Relaxed structures: Li2PbGeSe2S2

In Li2PbGeSe2S2, every Pb atom was replaced by Ca, Sr, Sn or Ba. Each began in the structure of Li2PbGeSe2S2, and the atoms and the lattice relaxed within its symmetry.

Li2PbGeSe2S2 (Fmm2), relaxed in AM05 (VASP):
{"group": "Fmm2", "cell": {"a": 9.294, "b": 9.61, "c": 7.857}, "sites": [["Ge", "4a", 0, 0, 0.486], ["Li", "8b", 0.25, 0.25, 0.2774], ["Pb", "4a", 0, 0, 0.9975], ["S", "8d", 0.1959, 0, 0.3242], ["Se", "8c", 0, 0.2018, 0.6567]]}

Li2PbGeSe2S2 (Fmm2), relaxed in r2SCAN+SOC (our DFT code):
{"group": "Fmm2", "cell": {"a": 9.305, "b": 9.592, "c": 8.032}, "sites": [["Ge", "4a", 0, 0, 0.4873], ["Li", "8b", 0.25, 0.25, 0.2725], ["Pb", "4a", 0, 0, 0.9992], ["S", "8d", 0.1959, 0, 0.3298], ["Se", "8c", 0, 0.2015, 0.6544]]}

Li2CaGeSe2S2 (Fmm2), relaxed in PBEsol (our DFT code):
{"group": "Fmm2", "cell": {"a": 9.104, "b": 9.618, "c": 7.499}, "sites": [["Ca", "4a", 0, 0, 0.9933], ["Ge", "4a", 0, 0, 0.4838], ["Li", "8b", 0.25, 0.25, 0.2907], ["S", "8d", 0.1995, 0, 0.3135], ["Se", "8c", 0, 0.204, 0.6572]]}

Li2CaGeSe2S2 (Fmm2), relaxed in r2SCAN (our DFT code):
{"group": "Fmm2", "cell": {"a": 9.221, "b": 9.609, "c": 7.708}, "sites": [["Ca", "4a", 0, 0, 0.9979], ["Ge", "4a", 0, 0, 0.4864], ["Li", "8b", 0.25, 0.25, 0.2779], ["S", "8d", 0.1975, 0, 0.3228], ["Se", "8c", 0, 0.2022, 0.6573]]}

Li2CaGeSe2S2 (Fmm2), relaxed in AM05 (VASP):
{"group": "Fmm2", "cell": {"a": 9.22, "b": 9.627, "c": 7.558}, "sites": [["Ca", "4a", 0, 0, 0.9961], ["Ge", "4a", 0, 0, 0.4844], ["Li", "8b", 0.25, 0.25, 0.2837], ["S", "8d", 0.197, 0, 0.3165], ["Se", "8c", 0, 0.2021, 0.6595]]}

Li2CaGeSe2S2 (Fmm2), relaxed in r2SCAN+SOC (our DFT code):
{"group": "Fmm2", "cell": {"a": 9.217, "b": 9.608, "c": 7.71}, "sites": [["Ca", "4a", 0, 0, 0.9979], ["Ge", "4a", 0, 0, 0.4864], ["Li", "8b", 0.25, 0.25, 0.278], ["S", "8d", 0.1976, 0, 0.3228], ["Se", "8c", 0, 0.2023, 0.6571]]}

Li2SrGeSe2S2 (Fmm2), relaxed in PBEsol (our DFT code):
{"group": "Fmm2", "cell": {"a": 9.271, "b": 9.656, "c": 7.792}, "sites": [["Ge", "4a", 0, 0, 0.487], ["Li", "8b", 0.25, 0.25, 0.2761], ["S", "8d", 0.1967, 0, 0.3239], ["Se", "8c", 0, 0.201, 0.6585], ["Sr", "4a", 0, 0, 0.9962]]}

Li2SrGeSe2S2 (Fmm2), relaxed in r2SCAN (our DFT code):
{"group": "Fmm2", "cell": {"a": 9.354, "b": 9.697, "c": 7.969}, "sites": [["Ge", "4a", 0, 0, 0.4883], ["Li", "8b", 0.25, 0.25, 0.2703], ["S", "8d", 0.1948, 0, 0.3296], ["Se", "8c", 0, 0.199, 0.657], ["Sr", "4a", 0, 0, 0.9979]]}

Li2SrGeSe2S2 (Fmm2), relaxed in AM05 (VASP):
{"group": "Fmm2", "cell": {"a": 9.337, "b": 9.678, "c": 7.881}, "sites": [["Ge", "4a", 0, 0, 0.4871], ["Li", "8b", 0.25, 0.25, 0.2729], ["S", "8d", 0.1951, 0, 0.3264], ["Se", "8c", 0, 0.1996, 0.6585], ["Sr", "4a", 0, 0, 0.9972]]}

Li2SrGeSe2S2 (Fmm2), relaxed in r2SCAN+SOC (our DFT code):
{"group": "Fmm2", "cell": {"a": 9.353, "b": 9.698, "c": 7.969}, "sites": [["Ge", "4a", 0, 0, 0.4883], ["Li", "8b", 0.25, 0.25, 0.2703], ["S", "8d", 0.1948, 0, 0.3296], ["Se", "8c", 0, 0.199, 0.657], ["Sr", "4a", 0, 0, 0.9979]]}

Li2SnGeSe2S2 (Fmm2), unstable to distortion according to a learned potential, relaxed in PBEsol (our DFT code):
{"group": "Fmm2", "cell": {"a": 9.143, "b": 9.637, "c": 7.615}, "sites": [["Ge", "4a", 0, 0, 0.4826], ["Li", "8b", 0.25, 0.25, 0.2922], ["S", "8d", 0.1979, 0, 0.3115], ["Se", "8c", 0, 0.2054, 0.6509], ["Sn", "4a", 0, 0, 0.0082]]}

Li2SnGeSe2S2 (Fmm2), unstable to distortion according to a learned potential, relaxed in r2SCAN (our DFT code):
{"group": "Fmm2", "cell": {"a": 9.439, "b": 9.667, "c": 8.044}, "sites": [["Ge", "4a", 0, 0, 0.4829], ["Li", "8b", 0.25, 0.25, 0.271], ["S", "8d", 0.1879, 0, 0.314], ["Se", "8c", 0, 0.1994, 0.6483], ["Sn", "4a", 0, 0, 0.0503]]}

Li2SnGeSe2S2 (Fmm2), unstable to distortion according to a learned potential, relaxed in AM05 (VASP):
{"group": "Fmm2", "cell": {"a": 9.361, "b": 9.632, "c": 7.779}, "sites": [["Ge", "4a", 0, 0, 0.4824], ["Li", "8b", 0.25, 0.25, 0.2791], ["S", "8d", 0.1914, 0, 0.3118], ["Se", "8c", 0, 0.2021, 0.6521], ["Sn", "4a", 0, 0, 0.0316]]}

Li2SnGeSe2S2 (Fmm2), unstable to distortion according to a learned potential, relaxed in r2SCAN+SOC (our DFT code):
{"group": "Fmm2", "cell": {"a": 9.44, "b": 9.667, "c": 8.052}, "sites": [["Ge", "4a", 0, 0, 0.4829], ["Li", "8b", 0.25, 0.25, 0.271], ["S", "8d", 0.1878, 0, 0.3139], ["Se", "8c", 0, 0.1994, 0.6482], ["Sn", "4a", 0, 0, 0.051]]}

Li2BaGeSe2S2 (Fmm2), relaxed in PBEsol (our DFT code):
{"group": "Fmm2", "cell": {"a": 9.422, "b": 9.77, "c": 8.1}, "sites": [["Ba", "4a", 0, 0, 0.9979], ["Ge", "4a", 0, 0, 0.4887], ["Li", "8b", 0.25, 0.25, 0.2684], ["S", "8d", 0.1933, 0, 0.3309], ["Se", "8c", 0, 0.197, 0.6574]]}

Li2BaGeSe2S2 (Fmm2), relaxed in r2SCAN (our DFT code):
{"group": "Fmm2", "cell": {"a": 9.505, "b": 9.845, "c": 8.276}, "sites": [["Ba", "4a", 0, 0, 0.999], ["Ge", "4a", 0, 0, 0.4895], ["Li", "8b", 0.25, 0.25, 0.2651], ["S", "8d", 0.1911, 0, 0.3353], ["Se", "8c", 0, 0.1948, 0.6554]]}

Li2BaGeSe2S2 (Fmm2), relaxed in AM05 (VASP):
{"group": "Fmm2", "cell": {"a": 9.471, "b": 9.803, "c": 8.185}, "sites": [["Ba", "4a", 0, 0, 0.9986], ["Ge", "4a", 0, 0, 0.4886], ["Li", "8b", 0.25, 0.25, 0.2669], ["S", "8d", 0.1919, 0, 0.3326], ["Se", "8c", 0, 0.1958, 0.6568]]}

Li2BaGeSe2S2 (Fmm2), relaxed in r2SCAN+SOC (our DFT code):
{"group": "Fmm2", "cell": {"a": 9.505, "b": 9.845, "c": 8.276}, "sites": [["Ba", "4a", 0, 0, 0.999], ["Ge", "4a", 0, 0, 0.4895], ["Li", "8b", 0.25, 0.25, 0.2651], ["S", "8d", 0.1911, 0, 0.3353], ["Se", "8c", 0, 0.1948, 0.6553]]}

Li2BaGeSe2S2 (Fmm2), held on the lattice of Li2PbGeSe2S2, relaxed in HSE06 (our DFT code):
{"group": "Fmm2", "cell": {"a": 9.314, "b": 9.573, "c": 8.006}, "sites": [["Ba", "4a", 0, 0, 0.9972], ["Ge", "4a", 0, 0, 0.4886], ["Li", "8b", 0.25, 0.25, 0.2678], ["S", "8d", 0.194, 0, 0.3314], ["Se", "8c", 0, 0.198, 0.6579]]}

Li2BaGeSe2S2 (Fmm2), held on the lattice of Li2PbGeSe2S2, relaxed in PBEsol (our DFT code):
{"group": "Fmm2", "cell": {"a": 9.228, "b": 9.6, "c": 7.783}, "sites": [["Ba", "4a", 0, 0, 0.9951], ["Ge", "4a", 0, 0, 0.4875], ["Li", "8b", 0.25, 0.25, 0.2756], ["S", "8d", 0.1967, 0, 0.3258], ["Se", "8c", 0, 0.2008, 0.6573]]}

Li2BaGeSe2S2 (Fmm2), held on the lattice of Li2PbGeSe2S2, relaxed in r2SCAN (our DFT code):
{"group": "Fmm2", "cell": {"a": 9.309, "b": 9.611, "c": 8.007}, "sites": [["Ba", "4a", 0, 0, 0.997], ["Ge", "4a", 0, 0, 0.4886], ["Li", "8b", 0.25, 0.25, 0.269], ["S", "8d", 0.1943, 0, 0.3315], ["Se", "8c", 0, 0.1982, 0.6567]]}

Li2BaGeSe2S2 (Fmm2), held on the lattice of Li2PbGeSe2S2, relaxed in AM05 (VASP):
{"group": "Fmm2", "cell": {"a": 9.293, "b": 9.61, "c": 7.857}, "sites": [["Ba", "4a", 0, 0, 0.996], ["Ge", "4a", 0, 0, 0.4875], ["Li", "8b", 0.25, 0.25, 0.2725], ["S", "8d", 0.1953, 0, 0.328], ["Se", "8c", 0, 0.1996, 0.6577]]}

Li2BaGeSe2S2 (Fmm2), held on the lattice of Li2PbGeSe2S2, relaxed in r2SCAN+SOC (our DFT code):
{"group": "Fmm2", "cell": {"a": 9.307, "b": 9.592, "c": 8.031}, "sites": [["Ba", "4a", 0, 0, 0.9971], ["Ge", "4a", 0, 0, 0.4886], ["Li", "8b", 0.25, 0.25, 0.2685], ["S", "8d", 0.1942, 0, 0.3318], ["Se", "8c", 0, 0.1982, 0.6568]]}
